Relaxed structures: Al0.0625Ga0.9375As/GaAs on GaAs(001)

Each layer is strained to the substrate's lattice, and an alloy is one quasirandom cell.

A superlattice of the two layers (Al2As48Ga46), relaxed in r2SCAN:
96
Lattice="7.9917 0 0 0 7.9917 0 0 0 33.9092" pbc="T T T"
Al 0 0 0.707
Ga 3.996 0 0.709
Ga 0 3.996 0.704
Ga 3.996 3.996 0.707
As 1.997 0 2.119
As 5.995 0 2.119
As 1.998 3.996 2.119
As 5.994 3.996 2.119
Ga 2 1.998 3.534
Ga 5.992 1.998 3.534
Ga 2 5.994 3.534
Ga 5.992 5.994 3.534
As 0 1.998 4.945
As 3.996 1.999 4.947
As 0 5.994 4.945
As 3.996 5.993 4.947
Ga 0 0 6.359
Ga 3.996 0 6.359
Ga 0 3.996 6.358
Ga 3.996 3.996 6.359
As 1.998 0 7.772
As 5.994 0 7.772
As 1.999 3.996 7.77
As 5.993 3.996 7.77
Ga 1.998 2 9.184
Ga 5.994 2 9.184
Ga 1.998 5.992 9.184
Ga 5.994 5.992 9.184
As 0 1.997 10.598
As 3.996 1.998 10.598
As 0 5.995 10.598
As 3.996 5.994 10.598
Al 0 0 12.011
Ga 3.996 0 12.013
Ga 0 3.996 12.008
Ga 3.996 3.996 12.011
As 1.997 0 13.424
As 5.995 0 13.424
As 1.998 3.996 13.423
As 5.994 3.996 13.423
Ga 2 1.998 14.838
Ga 5.992 1.998 14.838
Ga 2 5.994 14.838
Ga 5.992 5.994 14.838
As 0 1.998 16.25
As 0 5.994 16.25
As 3.996 1.999 16.251
As 3.996 5.993 16.251
Ga 0 0 17.663
Ga 3.996 0 17.663
Ga 0 3.996 17.663
Ga 3.996 3.996 17.663
As 1.998 0 19.075
As 5.994 0 19.075
As 1.998 3.996 19.075
As 5.994 3.996 19.075
Ga 1.998 1.998 20.488
Ga 5.994 1.998 20.488
Ga 1.998 5.994 20.488
Ga 5.994 5.994 20.488
As 0 1.998 21.901
As 3.996 1.998 21.901
As 0 5.994 21.901
As 3.996 5.994 21.901
Ga 0 0 23.314
Ga 3.996 0 23.314
Ga 0 3.996 23.314
Ga 3.996 3.996 23.314
As 1.998 0 24.726
As 5.994 0 24.726
As 1.998 3.996 24.726
As 5.994 3.996 24.726
Ga 1.998 1.998 26.139
Ga 5.994 1.998 26.139
Ga 1.998 5.994 26.139
Ga 5.994 5.994 26.139
As 0 1.998 27.552
As 3.996 1.998 27.552
As 0 5.994 27.552
As 3.996 5.994 27.552
Ga 0 0 28.965
Ga 3.996 0 28.965
Ga 0 3.996 28.965
Ga 3.996 3.996 28.965
As 1.998 0 30.377
As 5.994 0 30.377
As 1.998 3.996 30.377
As 5.994 3.996 30.377
Ga 1.998 1.998 31.79
Ga 5.994 1.998 31.79
Ga 1.998 5.994 31.79
Ga 5.994 5.994 31.79
As 0 1.998 33.203
As 3.996 1.998 33.203
As 0 5.994 33.203
As 3.996 5.994 33.203
